Relaxed structures from a DFT study of SOCl2 adsorbed on bare Cu(111)

They can include metastable forms and reference structures, such as a clean host or a free molecule. Learned potentials proposed many of the starting structures, and made any amorphous part.

A slab (Cl2Cu64OS), relaxed in r2SCAN+rVV10 with the first 32 atoms held:
68
Lattice="10.07 0 0 -5.035 8.7209 0 0 0 27" pbc="T T F"
Cu 0 1.454 5
Cu 2.518 1.454 5
Cu 5.035 1.454 5
Cu 7.553 1.454 5
Cu -1.259 3.634 5
Cu 1.259 3.634 5
Cu 3.776 3.634 5
Cu 6.294 3.634 5
Cu -2.518 5.814 5
Cu 0 5.814 5
Cu 2.518 5.814 5
Cu 5.035 5.814 5
Cu -3.776 7.994 5
Cu -1.259 7.994 5
Cu 1.259 7.994 5
Cu 3.776 7.994 5
Cu 1.259 0.727 7.056
Cu 3.776 0.727 7.056
Cu 6.294 0.727 7.056
Cu 8.811 0.727 7.056
Cu 0 2.907 7.056
Cu 2.518 2.907 7.056
Cu 5.035 2.907 7.056
Cu 7.553 2.907 7.056
Cu -1.259 5.087 7.056
Cu 1.259 5.087 7.056
Cu 3.776 5.087 7.056
Cu 6.294 5.087 7.056
Cu -2.518 7.267 7.056
Cu 0 7.267 7.056
Cu 2.518 7.267 7.056
Cu 5.035 7.267 7.056
Cu 2.489 0.031 9.1
Cu 5.006 0.022 9.099
Cu 7.53 0.025 9.107
Cu 10.039 0.033 9.097
Cu 1.23 2.196 9.139
Cu 3.746 2.198 9.103
Cu 6.271 2.186 9.12
Cu 8.791 2.2 9.107
Cu -0.033 4.376 9.128
Cu 2.498 4.369 9.115
Cu 4.994 4.373 9.099
Cu 7.542 4.37 9.096
Cu 1.228 6.533 9.11
Cu -1.269 6.551 9.1
Cu 3.732 6.555 9.095
Cu 6.262 6.56 9.069
Cu 5.03 1.439 11.149
Cu 1.237 3.629 11.134
Cu 6.264 3.688 11.084
Cu -2.586 5.851 11.097
Cu 5.022 5.851 11.107
Cu -3.819 8.002 11.104
Cu -1.313 8.007 11.092
Cu 1.235 8.015 11.085
Cu 3.753 7.991 11.097
Cu -0.025 1.44 11.174
Cu 2.478 1.43 11.175
Cu 7.51 1.44 11.166
Cu -1.322 3.673 11.163
Cu 3.793 3.66 11.161
Cu -0.104 5.887 11.19
Cu 2.547 5.853 11.195
S 1.564 4.885 12.937
Cl 3.833 2.169 13.007
Cl 8.725 2.227 13.008
O 0.179 5.672 13.104

A slab (Cl2Cu64OS), relaxed in r2SCAN+rVV10 with the first 32 atoms held:
68
Lattice="10.07 0 0 -5.035 8.7209 0 0 0 27" pbc="T T F"
Cu 0 1.454 5
Cu 2.518 1.454 5
Cu 5.035 1.454 5
Cu 7.553 1.454 5
Cu -1.259 3.634 5
Cu 1.259 3.634 5
Cu 3.776 3.634 5
Cu 6.294 3.634 5
Cu -2.518 5.814 5
Cu 0 5.814 5
Cu 2.518 5.814 5
Cu 5.035 5.814 5
Cu -3.776 7.994 5
Cu -1.259 7.994 5
Cu 1.259 7.994 5
Cu 3.776 7.994 5
Cu 1.259 0.727 7.056
Cu 3.776 0.727 7.056
Cu 6.294 0.727 7.056
Cu 8.811 0.727 7.056
Cu 0 2.907 7.056
Cu 2.518 2.907 7.056
Cu 5.035 2.907 7.056
Cu 7.553 2.907 7.056
Cu -1.259 5.087 7.056
Cu 1.259 5.087 7.056
Cu 3.776 5.087 7.056
Cu 6.294 5.087 7.056
Cu -2.518 7.267 7.056
Cu 0 7.267 7.056
Cu 2.518 7.267 7.056
Cu 5.035 7.267 7.056
Cu -0.009 0.016 9.104
Cu 2.494 0.019 9.129
Cu 5.008 0.018 9.114
Cu 7.519 0.012 9.098
Cu -1.267 2.199 9.113
Cu 1.228 2.205 9.117
Cu 3.753 2.181 9.12
Cu 6.256 2.186 9.1
Cu -0.026 4.377 9.104
Cu 2.483 4.367 9.097
Cu 5.014 4.377 9.074
Cu 7.544 4.363 9.093
Cu -1.275 6.564 9.115
Cu 1.224 6.564 9.117
Cu 3.757 6.555 9.077
Cu 6.267 6.575 9.098
Cu 7.527 1.487 11.092
Cu 3.773 3.686 11.112
Cu 6.256 3.658 11.104
Cu -2.573 5.806 11.082
Cu 2.525 5.848 11.095
Cu 4.993 5.81 11.108
Cu -0.027 5.856 11.142
Cu 3.731 7.99 11.091
Cu -0.081 1.459 11.161
Cu 5.017 1.511 11.178
Cu 2.494 1.563 11.159
Cu -1.325 3.652 11.181
Cu 1.258 3.702 11.155
Cu -3.813 7.922 11.189
Cu -1.305 7.997 11.156
Cu 1.268 8.018 11.166
S 1.215 1.196 12.949
Cl 0 4.465 13.007
Cl -0.04 8.699 12.993
O -3.63 8.33 13.077

A slab (Cl2Cu64OS), relaxed in r2SCAN+rVV10 with the first 32 atoms held:
68
Lattice="10.07 0 0 -5.035 8.7209 0 0 0 27" pbc="T T F"
Cu 0 1.454 5
Cu 2.518 1.454 5
Cu 5.035 1.454 5
Cu 7.553 1.454 5
Cu -1.259 3.634 5
Cu 1.259 3.634 5
Cu 3.776 3.634 5
Cu 6.294 3.634 5
Cu -2.518 5.814 5
Cu 0 5.814 5
Cu 2.518 5.814 5
Cu 5.035 5.814 5
Cu -3.776 7.994 5
Cu -1.259 7.994 5
Cu 1.259 7.994 5
Cu 3.776 7.994 5
Cu 1.259 0.727 7.056
Cu 3.776 0.727 7.056
Cu 6.294 0.727 7.056
Cu 8.811 0.727 7.056
Cu 0 2.907 7.056
Cu 2.518 2.907 7.056
Cu 5.035 2.907 7.056
Cu 7.553 2.907 7.056
Cu -1.259 5.087 7.056
Cu 1.259 5.087 7.056
Cu 3.776 5.087 7.056
Cu 6.294 5.087 7.056
Cu -2.518 7.267 7.056
Cu 0 7.267 7.056
Cu 2.518 7.267 7.056
Cu 5.035 7.267 7.056
Cu 2.5 0.008 9.099
Cu 5.001 0.024 9.121
Cu 7.527 0.032 9.095
Cu 10.045 0.033 9.096
Cu 1.214 2.204 9.105
Cu 3.764 2.194 9.103
Cu 6.276 2.199 9.104
Cu 8.78 2.189 9.127
Cu -0.032 4.386 9.117
Cu 2.476 4.367 9.096
Cu 5.023 4.365 9.1
Cu 7.532 4.375 9.139
Cu 6.284 6.547 9.099
Cu -1.284 6.553 9.102
Cu 1.222 6.551 9.097
Cu 3.752 6.551 9.07
Cu 2.49 1.479 11.086
Cu -1.304 3.668 11.144
Cu 3.725 3.677 11.098
Cu 4.99 5.837 11.105
Cu 2.511 5.852 11.109
Cu -3.826 7.998 11.089
Cu 1.252 8.003 11.084
Cu 3.74 7.979 11.098
Cu -0.019 1.379 11.183
Cu 7.515 1.432 11.158
Cu 4.97 1.479 11.162
Cu 1.268 3.708 11.186
Cu 6.243 3.68 11.17
Cu -2.581 5.847 11.174
Cu -0.004 5.876 11.155
Cu -1.304 8.053 11.154
S -0.042 3.334 12.947
Cl 6.247 2.158 13.007
Cl -1.257 6.642 13.015
O 0.004 1.738 13.089

A slab (Cl2Cu64OS), relaxed in r2SCAN+rVV10 with the first 32 atoms held:
68
Lattice="10.07 0 0 -5.035 8.7209 0 0 0 27" pbc="T T F"
Cu 0 1.454 5
Cu 2.518 1.454 5
Cu 5.035 1.454 5
Cu 7.553 1.454 5
Cu -1.259 3.634 5
Cu 1.259 3.634 5
Cu 3.776 3.634 5
Cu 6.294 3.634 5
Cu -2.518 5.814 5
Cu 0 5.814 5
Cu 2.518 5.814 5
Cu 5.035 5.814 5
Cu -3.776 7.994 5
Cu -1.259 7.994 5
Cu 1.259 7.994 5
Cu 3.776 7.994 5
Cu 1.259 0.727 7.056
Cu 3.776 0.727 7.056
Cu 6.294 0.727 7.056
Cu 8.811 0.727 7.056
Cu 0 2.907 7.056
Cu 2.518 2.907 7.056
Cu 5.035 2.907 7.056
Cu 7.553 2.907 7.056
Cu -1.259 5.087 7.056
Cu 1.259 5.087 7.056
Cu 3.776 5.087 7.056
Cu 6.294 5.087 7.056
Cu -2.518 7.267 7.056
Cu 0 7.267 7.056
Cu 2.518 7.267 7.056
Cu 5.035 7.267 7.056
Cu 2.492 0.017 9.075
Cu 5.026 0.007 9.096
Cu 7.529 0.019 9.103
Cu 10.03 0.005 9.09
Cu 1.234 2.216 9.095
Cu 3.748 2.199 9.078
Cu 6.283 2.203 9.119
Cu 8.778 2.206 9.117
Cu -0.026 4.376 9.134
Cu 2.477 4.384 9.1
Cu 5.023 4.372 9.098
Cu 7.535 4.381 9.115
Cu -1.276 6.54 9.122
Cu 6.287 6.546 9.101
Cu 1.236 6.566 9.117
Cu 3.735 6.566 9.112
Cu 2.494 1.448 11.106
Cu -0.008 1.452 11.081
Cu 4.965 1.486 11.091
Cu 7.524 1.492 11.145
Cu 3.757 3.636 11.09
Cu 4.998 5.847 11.092
Cu -3.801 8.018 11.106
Cu -1.315 8.045 11.109
Cu -1.276 3.642 11.154
Cu 1.244 3.561 11.184
Cu 6.221 3.649 11.17
Cu 2.531 5.836 11.159
Cu -2.551 5.873 11.181
Cu -0.039 5.91 11.171
Cu 3.784 8.021 11.173
Cu 1.196 8.06 11.156
Cl 7.492 0.096 13.01
Cl 7.505 4.339 12.995
S 1.255 5.535 12.954
O 1.119 3.943 13.081

A slab (Cl2Cu64OS), relaxed in r2SCAN+rVV10 with the first 32 atoms held:
68
Lattice="10.07 0 0 -5.035 8.7209 0 0 0 27" pbc="T T F"
Cu 0 1.454 5
Cu 2.518 1.454 5
Cu 5.035 1.454 5
Cu 7.553 1.454 5
Cu -1.259 3.634 5
Cu 1.259 3.634 5
Cu 3.776 3.634 5
Cu 6.294 3.634 5
Cu -2.518 5.814 5
Cu 0 5.814 5
Cu 2.518 5.814 5
Cu 5.035 5.814 5
Cu -3.776 7.994 5
Cu -1.259 7.994 5
Cu 1.259 7.994 5
Cu 3.776 7.994 5
Cu 1.259 0.727 7.056
Cu 3.776 0.727 7.056
Cu 6.294 0.727 7.056
Cu 8.811 0.727 7.056
Cu 0 2.907 7.056
Cu 2.518 2.907 7.056
Cu 5.035 2.907 7.056
Cu 7.553 2.907 7.056
Cu -1.259 5.087 7.056
Cu 1.259 5.087 7.056
Cu 3.776 5.087 7.056
Cu 6.294 5.087 7.056
Cu -2.518 7.267 7.056
Cu 0 7.267 7.056
Cu 2.518 7.267 7.056
Cu 5.035 7.267 7.056
Cu -0.013 0.022 9.113
Cu 2.494 0.018 9.108
Cu 5.009 0.015 9.129
Cu 7.525 0.018 9.094
Cu 1.236 2.192 9.13
Cu 3.754 2.181 9.126
Cu 6.268 2.189 9.094
Cu 8.775 2.191 9.12
Cu -0.015 4.357 9.109
Cu 2.469 4.366 9.099
Cu 5.011 4.374 9.072
Cu 7.548 4.364 9.094
Cu -1.282 6.563 9.102
Cu 1.236 6.574 9.112
Cu 3.75 6.551 9.077
Cu 6.27 6.569 9.101
Cu 7.512 1.475 11.132
Cu 3.767 3.685 11.099
Cu 6.243 3.692 11.091
Cu -2.559 5.81 11.097
Cu -0.026 5.839 11.092
Cu 2.505 5.841 11.108
Cu 4.998 5.826 11.111
Cu -1.285 7.969 11.147
Cu 3.749 7.966 11.091
Cu -0.085 1.417 11.151
Cu 2.504 1.493 11.163
Cu 4.993 1.519 11.156
Cu -1.338 3.682 11.187
Cu 1.296 3.694 11.197
Cu -3.83 7.975 11.172
Cu 1.236 7.966 11.18
Cl 2.515 0.025 12.986
Cl 6.293 0.774 12.993
S -0.451 2.663 12.96
O 0.979 3.381 13.084

A slab (Cl2Cu64OS), relaxed in r2SCAN+rVV10 with the first 32 atoms held:
68
Lattice="10.07 0 0 -5.035 8.7209 0 0 0 27" pbc="T T F"
Cu 0 1.454 5
Cu 2.518 1.454 5
Cu 5.035 1.454 5
Cu 7.553 1.454 5
Cu -1.259 3.634 5
Cu 1.259 3.634 5
Cu 3.776 3.634 5
Cu 6.294 3.634 5
Cu -2.518 5.814 5
Cu 0 5.814 5
Cu 2.518 5.814 5
Cu 5.035 5.814 5
Cu -3.776 7.994 5
Cu -1.259 7.994 5
Cu 1.259 7.994 5
Cu 3.776 7.994 5
Cu 1.259 0.727 7.056
Cu 3.776 0.727 7.056
Cu 6.294 0.727 7.056
Cu 8.811 0.727 7.056
Cu 0 2.907 7.056
Cu 2.518 2.907 7.056
Cu 5.035 2.907 7.056
Cu 7.553 2.907 7.056
Cu -1.259 5.087 7.056
Cu 1.259 5.087 7.056
Cu 3.776 5.087 7.056
Cu 6.294 5.087 7.056
Cu -2.518 7.267 7.056
Cu 0 7.267 7.056
Cu 2.518 7.267 7.056
Cu 5.035 7.267 7.056
Cu 2.508 0.006 9.101
Cu 7.516 0.013 9.09
Cu 10.045 0.019 9.081
Cu 1.232 2.196 9.083
Cu 3.742 2.217 9.113
Cu 6.262 2.188 9.086
Cu 8.787 2.197 9.082
Cu -0.03 4.396 9.107
Cu 2.493 4.381 9.105
Cu 4.995 4.38 9.108
Cu 7.526 4.379 9.088
Cu -1.288 6.562 9.105
Cu 1.228 6.556 9.149
Cu 3.741 6.551 9.105
Cu 6.244 6.551 9.116
Cu -0.034 8.719 9.117
Cu -0.036 1.479 11.124
Cu 2.463 1.467 11.114
Cu 4.996 1.482 11.098
Cu 7.535 1.502 11.108
Cu -1.306 3.637 11.114
Cu 1.197 3.622 11.097
Cu 6.273 3.63 11.097
Cu -2.596 5.798 11.096
Cu 2.456 5.835 11.148
Cu -3.823 8.032 11.105
Cu 1.266 8.062 11.149
Cu 3.772 8.053 11.086
Cu 3.733 3.603 11.177
Cu -0.057 5.786 11.168
Cu 5.02 5.859 11.177
Cu -1.332 8.034 11.175
O -0.866 6.79 12.771
Cl 3.718 5.11 13.002
Cl 1.552 8.268 13.458
S -0.199 7.16 14.157

A slab (Cl2Cu64OS), relaxed in rev-vdW-DF2 with the first 32 atoms held:
68
Lattice="10.204 0 0 -5.102 8.8369 0 0 0 27.3591" pbc="T T F"
Cu 0 1.473 5.066
Cu 2.551 1.473 5.066
Cu 5.102 1.473 5.066
Cu 7.653 1.473 5.066
Cu -1.276 3.682 5.066
Cu 1.276 3.682 5.066
Cu 3.826 3.682 5.066
Cu 6.378 3.682 5.066
Cu -2.551 5.891 5.066
Cu 0 5.891 5.066
Cu 2.551 5.891 5.066
Cu 5.102 5.891 5.066
Cu -3.826 8.1 5.066
Cu -1.276 8.1 5.066
Cu 1.276 8.1 5.066
Cu 3.826 8.1 5.066
Cu 1.276 0.737 7.15
Cu 3.826 0.737 7.15
Cu 6.378 0.737 7.15
Cu 8.928 0.737 7.15
Cu 0 2.946 7.15
Cu 2.551 2.946 7.15
Cu 5.102 2.946 7.15
Cu 7.653 2.946 7.15
Cu -1.276 5.155 7.15
Cu 1.276 5.155 7.15
Cu 3.826 5.155 7.15
Cu 6.378 5.155 7.15
Cu -2.551 7.364 7.15
Cu 0 7.364 7.15
Cu 2.552 7.364 7.15
Cu 5.102 7.364 7.15
Cu -0.009 0.021 9.232
Cu 2.53 0.017 9.227
Cu 5.078 0.014 9.248
Cu 7.627 0.015 9.212
Cu 3.807 2.208 9.243
Cu 6.355 2.217 9.211
Cu 8.895 2.218 9.237
Cu -2.549 4.42 9.212
Cu -0.013 4.412 9.231
Cu 2.504 4.421 9.218
Cu 5.081 4.432 9.189
Cu -1.296 6.649 9.22
Cu 3.803 6.635 9.194
Cu 1.257 6.661 9.23
Cu 6.357 6.656 9.221
Cu 1.254 2.22 9.251
Cu 3.825 3.733 11.246
Cu 6.331 3.74 11.236
Cu -2.587 5.885 11.244
Cu -0.022 5.914 11.237
Cu 3.804 8.069 11.236
Cu -0.086 1.429 11.297
Cu 2.543 1.515 11.302
Cu 5.061 1.539 11.299
Cu 7.614 1.49 11.27
Cu -1.354 3.727 11.338
Cu 1.324 3.745 11.345
Cu 2.545 5.919 11.256
Cu 5.07 5.902 11.262
Cu -3.878 8.079 11.318
Cu -1.296 8.072 11.29
Cu 1.256 8.066 11.325
Cl 2.556 0.038 13.142
Cl 6.38 0.784 13.149
S -0.464 2.683 13.127
O 0.977 3.403 13.243

A slab (Cl2Cu64OS), relaxed in vdW-DF2 with the first 32 atoms held:
68
Lattice="10.6168 0 0 -5.3084 9.1944 0 0 0 28.4661" pbc="T T F"
Cu 0 1.533 5.271
Cu 2.655 1.533 5.271
Cu 5.308 1.533 5.271
Cu 7.963 1.533 5.271
Cu -1.327 3.831 5.271
Cu 1.327 3.831 5.271
Cu 3.981 3.831 5.271
Cu 6.636 3.831 5.271
Cu -2.655 6.13 5.271
Cu 0 6.13 5.271
Cu 2.655 6.13 5.271
Cu 5.308 6.13 5.271
Cu -3.981 8.428 5.271
Cu -1.327 8.428 5.271
Cu 1.327 8.428 5.271
Cu 3.981 8.428 5.271
Cu 1.327 0.766 7.439
Cu 3.981 0.766 7.439
Cu 6.636 0.766 7.439
Cu 9.289 0.766 7.439
Cu 0 3.065 7.439
Cu 2.655 3.065 7.439
Cu 5.308 3.065 7.439
Cu 7.963 3.065 7.439
Cu -1.327 5.363 7.439
Cu 1.327 5.363 7.439
Cu 3.981 5.363 7.439
Cu 6.636 5.363 7.439
Cu -2.655 7.662 7.439
Cu 0 7.662 7.439
Cu 2.655 7.662 7.439
Cu 5.308 7.662 7.439
Cu 5.302 4.607 9.543
Cu 3.973 6.892 9.548
Cu 0.01 0.025 9.611
Cu 2.645 0.014 9.608
Cu 5.295 0.007 9.635
Cu 7.944 0.005 9.584
Cu 1.312 2.3 9.649
Cu 3.972 2.285 9.616
Cu 6.624 2.299 9.576
Cu 9.271 2.294 9.621
Cu -2.621 4.584 9.584
Cu -0.001 4.568 9.615
Cu 2.611 4.589 9.584
Cu -3.985 6.924 9.589
Cu -1.336 6.913 9.586
Cu 1.321 6.925 9.598
Cu 7.918 1.532 11.697
Cu 4.024 3.889 11.694
Cu 6.598 3.898 11.676
Cu -2.675 6.103 11.69
Cu -0.006 6.134 11.68
Cu 5.3 6.129 11.722
Cu 2.688 6.16 11.704
Cu -1.325 8.361 11.742
Cu 3.979 8.36 11.675
Cu -0.117 1.428 11.788
Cu 2.679 1.591 11.758
Cu 5.274 1.619 11.75
Cu -1.432 3.867 11.845
Cu 1.465 3.933 11.808
Cu 1.323 8.34 11.792
Cu -4.036 8.373 11.78
Cl 2.679 0.045 13.658
Cl 6.652 0.795 13.667
S -0.454 2.772 13.656
O 1.007 3.513 13.701
